Relaxed structures from a DFT study of C2H4 adsorbed on fluorinated monoclinic HfO2(-111), with 18.3 F per nm²

They can include metastable forms and reference structures, such as a clean host or a free molecule. Learned potentials proposed many of the starting structures, and made any amorphous part.

A slab (C2F48H4Hf36O48), relaxed in r2SCAN+rVV10 with the first 48 atoms held:
138
Lattice="11.8704 0 0 -4.9449 11.0328 0 0 0 32" pbc="T T F"
F 9.338 1.95 5.002
F 3.736 5.632 5
F -1.868 9.308 5
F 0.893 5.012 5.549
F 6.496 1.331 5.55
F 7.156 8.689 5.55
F 2.478 2.905 5.79
F 8.741 6.584 5.793
F 3.136 10.257 5.793
F -0.059 2.375 5.91
F 6.208 6.051 5.912
F 0.603 9.726 5.913
F 7.902 3.656 6.112
F 2.297 7.333 6.113
F -3.308 11.009 6.113
F 10.588 0.273 6.436
F 4.982 3.952 6.436
F -0.624 7.63 6.437
O 4.238 0.622 6.831
Hf 9.644 2.478 6.787
O -1.368 4.301 6.831
Hf 4.039 6.155 6.787
O 4.898 7.978 6.832
Hf -1.566 9.832 6.787
Hf 6.326 0.195 7.047
Hf 0.721 3.875 7.045
Hf 6.986 7.552 7.046
Hf 3.796 2.488 7.232
Hf -1.809 6.166 7.234
Hf 4.457 9.844 7.234
F 8.348 0.873 7.5
F 2.743 4.551 7.499
F -2.862 8.229 7.502
Hf 0.484 0.349 7.714
Hf 6.749 4.027 7.713
Hf 1.143 7.705 7.713
F 1.806 2.053 7.871
O 5.873 2.157 7.941
F 8.072 5.729 7.873
O 0.267 5.835 7.941
F 2.467 9.407 7.875
O 6.533 9.512 7.942
O -0.677 2.062 8.205
O 5.588 5.74 8.205
O -0.017 9.419 8.206
O 8.494 3.226 8.455
O 2.889 6.904 8.455
O -2.716 10.583 8.455
O 3.812 2.911 9.181
O -1.793 6.587 9.17
O 4.472 10.273 9.168
O 6.597 0.21 9.482
O 1.004 3.881 9.493
O 7.26 7.555 9.473
O 0.211 0.252 9.815
O 6.475 3.928 9.818
O 0.872 7.601 9.815
Hf 5.498 1.977 10.106
Hf -0.101 5.649 10.092
Hf 6.163 9.326 10.086
O 4.21 0.42 10.281
Hf -0.289 2.313 10.299
O -1.394 4.097 10.267
Hf 5.973 5.989 10.293
O 4.868 7.775 10.254
Hf 0.367 9.668 10.293
O 9.635 1.686 10.538
Hf 8.531 3.471 10.513
O 4.027 5.362 10.538
Hf 2.927 7.151 10.507
O -1.581 9.038 10.525
Hf -2.683 10.821 10.511
Hf 8.345 0.132 10.71
Hf 2.749 3.801 10.739
Hf -2.867 7.486 10.711
O 1.767 1.844 10.992
O 8.027 5.529 10.982
O 2.415 9.21 10.976
O 7.249 1.906 11.338
O -3.971 9.255 11.325
O 1.645 5.577 11.351
O -1.173 6.546 11.632
O 5.089 10.211 11.632
O 4.429 2.859 11.683
O 6.014 6.263 12.342
O 0.388 9.894 12.348
O -0.252 2.566 12.351
O 2.628 0.01 12.606
O 8.909 3.729 12.609
O 3.312 7.426 12.592
O -3.238 7.307 12.85
O 3.03 10.969 12.844
F 0.158 0.052 12.933
O 2.363 3.604 12.882
F 6.427 3.754 12.925
F 0.83 7.404 12.939
Hf 1.489 1.747 13.084
Hf 7.756 5.445 13.077
Hf 2.148 9.118 13.078
F 5.517 1.19 13.308
F -0.129 4.914 13.309
F 6.156 8.583 13.317
Hf 4.462 3.289 13.638
Hf -1.17 6.968 13.576
Hf 5.098 10.635 13.571
Hf 7.542 1.9 13.746
Hf 1.916 5.583 13.704
Hf -3.685 9.269 13.749
O 9.635 1.478 13.929
O 4.001 5.174 13.873
Hf -1.403 3.309 14.041
Hf 4.852 6.994 14.014
O -1.606 8.837 13.976
Hf -0.747 10.654 14.026
F 3.279 1.765 14.332
F -2.369 5.512 14.379
F 3.909 9.172 14.38
F 0.348 2.125 14.695
F 6.587 5.781 14.682
F 1.003 9.485 14.687
F 8.373 3.361 14.921
F 2.708 7.047 14.889
F -2.91 10.751 14.913
F 5.919 2.8 14.969
F 0.125 6.588 15.028
F 6.422 10.23 15.017
F 7.436 0.718 15.229
F 1.669 4.486 15.219
F 8.004 8.115 15.239
F 4.512 0.128 15.824
F -1.074 3.837 15.823
F 5.147 7.458 15.823
C 4.234 4.345 16.805
H 5.305 4.518 16.829
H 3.6 5.224 16.78
H 4.348 2.239 16.944
H 2.648 2.963 16.893
C 3.72 3.118 16.87

A slab (C2F48H4Hf36O48), relaxed in r2SCAN+rVV10 with the first 48 atoms held:
138
Lattice="11.8704 0 0 -4.9449 11.0328 0 0 0 32" pbc="T T F"
F 9.338 1.95 5.002
F 3.736 5.632 5
F -1.868 9.308 5
F 0.893 5.012 5.549
F 6.496 1.331 5.55
F 7.156 8.689 5.55
F 2.478 2.905 5.79
F 8.741 6.584 5.793
F 3.136 10.257 5.793
F -0.059 2.375 5.91
F 6.208 6.051 5.912
F 0.603 9.726 5.913
F 7.902 3.656 6.112
F 2.297 7.333 6.113
F -3.308 11.009 6.113
F 10.588 0.273 6.436
F 4.982 3.952 6.436
F -0.624 7.63 6.437
O 4.238 0.622 6.831
Hf 9.644 2.478 6.787
O -1.368 4.301 6.831
Hf 4.039 6.155 6.787
O 4.898 7.978 6.832
Hf -1.566 9.832 6.787
Hf 6.326 0.195 7.047
Hf 0.721 3.875 7.045
Hf 6.986 7.552 7.046
Hf 3.796 2.488 7.232
Hf -1.809 6.166 7.234
Hf 4.457 9.844 7.234
F 8.348 0.873 7.5
F 2.743 4.551 7.499
F -2.862 8.229 7.502
Hf 0.484 0.349 7.714
Hf 6.749 4.027 7.713
Hf 1.143 7.705 7.713
F 1.806 2.053 7.871
O 5.873 2.157 7.941
F 8.072 5.729 7.873
O 0.267 5.835 7.941
F 2.467 9.407 7.875
O 6.533 9.512 7.942
O -0.677 2.062 8.205
O 5.588 5.74 8.205
O -0.017 9.419 8.206
O 8.494 3.226 8.455
O 2.889 6.904 8.455
O -2.716 10.583 8.455
O 3.812 2.911 9.182
O -1.793 6.587 9.17
O 4.473 10.273 9.168
O 6.597 0.21 9.482
O 1.004 3.881 9.493
O 7.26 7.555 9.473
O 0.211 0.253 9.815
O 6.475 3.928 9.818
O 0.872 7.601 9.815
Hf 5.498 1.977 10.106
Hf -0.101 5.649 10.092
Hf 6.163 9.326 10.086
O 4.21 0.421 10.28
Hf -0.288 2.313 10.3
O -1.394 4.097 10.267
Hf 5.973 5.989 10.293
O 4.868 7.775 10.253
Hf 0.367 9.668 10.293
O 9.635 1.686 10.538
Hf 8.531 3.471 10.513
O 4.027 5.362 10.538
Hf 2.927 7.15 10.507
O -1.581 9.038 10.525
Hf -2.683 10.821 10.511
Hf 8.345 0.132 10.71
Hf 2.75 3.801 10.739
Hf -2.866 7.486 10.71
O 1.767 1.844 10.992
O 8.028 5.529 10.982
O 2.415 9.211 10.975
O 7.249 1.906 11.338
O -3.971 9.255 11.325
O 1.645 5.576 11.352
O -1.173 6.547 11.632
O 5.09 10.211 11.632
O 4.43 2.859 11.684
O 6.014 6.263 12.342
O 0.388 9.893 12.348
O -0.251 2.566 12.351
O 2.629 0.01 12.605
O 8.908 3.728 12.61
O 3.312 7.426 12.592
O -3.238 7.307 12.849
O 3.031 10.97 12.843
F 0.158 0.052 12.933
O 2.364 3.603 12.883
F 6.427 3.754 12.926
F 0.831 7.404 12.94
Hf 1.489 1.746 13.085
Hf 7.756 5.446 13.076
Hf 2.148 9.118 13.077
F 5.518 1.189 13.309
F -0.129 4.915 13.309
F 6.156 8.582 13.317
Hf 4.463 3.289 13.64
Hf -1.17 6.969 13.576
Hf 5.099 10.635 13.571
Hf 7.543 1.9 13.745
Hf 1.916 5.583 13.706
Hf -3.686 9.269 13.748
O 9.636 1.478 13.928
O 4.001 5.174 13.872
Hf -1.402 3.309 14.042
Hf 4.852 6.994 14.015
O -1.606 8.837 13.976
Hf -0.747 10.655 14.026
F 3.28 1.764 14.333
F -2.369 5.513 14.379
F 3.909 9.172 14.379
F 0.347 2.124 14.696
F 6.588 5.783 14.682
F 1.004 9.485 14.686
F 8.375 3.36 14.922
F 2.709 7.046 14.89
F -2.911 10.752 14.911
F 5.92 2.799 14.97
F 0.125 6.588 15.028
F 6.422 10.23 15.016
F 7.438 0.718 15.229
F 1.669 4.484 15.221
F 8.005 8.115 15.238
F 4.511 0.124 15.825
F -1.073 3.837 15.824
F 5.149 7.462 15.823
C 4.236 4.346 16.803
H 5.307 4.52 16.814
H 3.599 5.222 16.79
H 4.36 2.24 16.935
H 2.656 2.957 16.904
C 3.727 3.117 16.871
